Relaxed structures: NaFeP

Films of NaFeP were cut with (100) or (101) faces. Each has the bulk's composition, and bare surfaces. Indices refer to the conventional cell of the ordered crystal (P4/nmm). The in-plane lattice was held at the bulk's, and all atoms relaxed.

The (100) surface of NaFeP (P4/nmm), 11.3 Å film, spin-polarized, relaxed in r2SCAN (doubtful):
18
Lattice="3.7657 0 0 0 6.6695 0 0 0 22.3783" pbc="T T F"
Na 1.883 2.185 5.942
P 1.883 5.25 6.173
Fe 0 6.375 6.632
Na 0 4.107 8.205
P 0 1.289 8.303
Fe 1.883 6.54 8.264
Na 1.883 2.382 10.217
P 1.883 5.27 10.185
Fe 0 0.009 10.257
Fe 1.883 6.66 12.122
P 0 1.399 12.193
Na 0 4.287 12.161
Fe 0 0.13 14.114
P 1.883 5.381 14.075
Na 1.883 2.562 14.173
Fe 1.883 0.294 15.746
P 0 1.42 16.206
Na 0 4.485 16.436

The (100) surface of NaFeP (P4/nmm), 11.3 Å film, spin-polarized, relaxed in PBEsol:
18
Lattice="3.7512 0 0 0 6.6978 0 0 0 22.3783" pbc="T T F"
Na 1.876 2.193 6.104
P 1.876 5.547 6.48
Fe 0 6.573 6.717
Na 0 4.255 8.329
Fe 1.876 0.017 8.388
P 0 1.222 8.421
Fe 0 0.003 10.245
Na 1.876 2.364 10.275
P 1.876 5.561 10.253
P 0 1.137 12.126
Na 0 4.334 12.103
Fe 1.876 6.695 12.133
Na 1.876 2.443 14.049
P 1.876 5.476 13.957
Fe 0 6.681 13.99
Fe 1.876 0.125 15.661
P 0 1.151 15.898
Na 0 4.505 16.275

The (101) surface of NaFeP (P4/nmm), 9.8 Å film, spin-polarized, relaxed in r2SCAN:
18
Lattice="7.6591 0 0 0 3.7657 0 0 0 22.2914" pbc="T T F"
P 5.88 0 6.505
Na 3.736 1.883 7.306
Fe 6.477 1.883 7.366
Na 1.011 0 8.032
Fe 5.767 0 8.846
P 7.052 1.883 9.502
P 3.634 0 9.57
Fe 4.897 1.883 10.378
Na 1.893 1.883 10.683
Na 7.024 0 11.608
Fe 4.02 0 11.913
P 5.283 1.883 12.721
P 1.865 0 12.79
Fe 3.15 1.883 13.445
Na 0.246 1.883 14.259
Fe 2.439 0 14.926
Na 5.18 0 14.985
P 3.037 1.883 15.786
